Relaxed crystal structures

UO2Br2 (Pmna), relaxed in r2SCAN+rVV10:
{"group": "Pmna", "cell": {"a": 7.885, "b": 5.661, "c": 5.643}, "sites": [["U", "2a", 0, 0, 0], ["O", "4h", 0, 0.2186, 0.22], ["Br", "4g", 0.25, 0.73, 0.25]]}

UO2Br2 (R-3m), relaxed in r2SCAN+rVV10:
{"group": "R-3m", "cell": {"a": 5.207, "c": 14.137}, "sites": [["U", "3a", 0, 0, 0], ["O", "6c", 0, 0, 0.1237], ["Br", "6c", 0, 0, 0.3723]]}

Nb2O3Br4 (C2), relaxed in r2SCAN+rVV10:
{"group": "C2", "cell": {"a": 16.534, "b": 3.865, "c": 6.942, "beta": 103.22}, "sites": [["Nb", "4c", 0.0555, 0.05, 0.2688], ["O", "2a", 0, 1.0115, 0], ["O", "4c", 0.0531, 0.5127, 0.2963], ["Br", "4c", 0.199, 1.0031, 0.2346], ["Br", "4c", 0.0996, -0.0022, 0.6683]]}

NbO2Br (Ama2), relaxed in r2SCAN:
{"group": "Ama2", "cell": {"a": 3.69, "b": 20.02, "c": 3.906}, "sites": [["Nb", "4b", 0.25, 0.0711, 0.036], ["O", "4b", 0.25, 0.9675, 0.9923], ["O", "4b", 0.25, 0.0782, 0.4923], ["Br", "4b", 0.25, 0.8261, 0.9863]]}

NbO2Br (Pbcm), relaxed in r2SCAN+rVV10:
{"group": "Pbcm", "cell": {"a": 3.885, "b": 19.358, "c": 3.685}, "sites": [["Nb", "4d", 0.296, 0.3235, 0.25], ["O", "4d", 0.2542, 0.2165, 0.25], ["O", "4d", 0.7564, 0.3312, 0.25], ["Br", "4d", 0.2492, 0.0705, 0.25]]}

NbO2Br (Pmn21), relaxed in r2SCAN+rVV10:
{"group": "Pmn2_1", "cell": {"a": 5.269, "b": 5.975, "c": 5.247}, "sites": [["Nb", "2a", 0, 0.0809, 0.025], ["O", "4b", 0.2556, 0.0205, 0.2556], ["Br", "2a", 0, 0.4857, 0.9841]]}
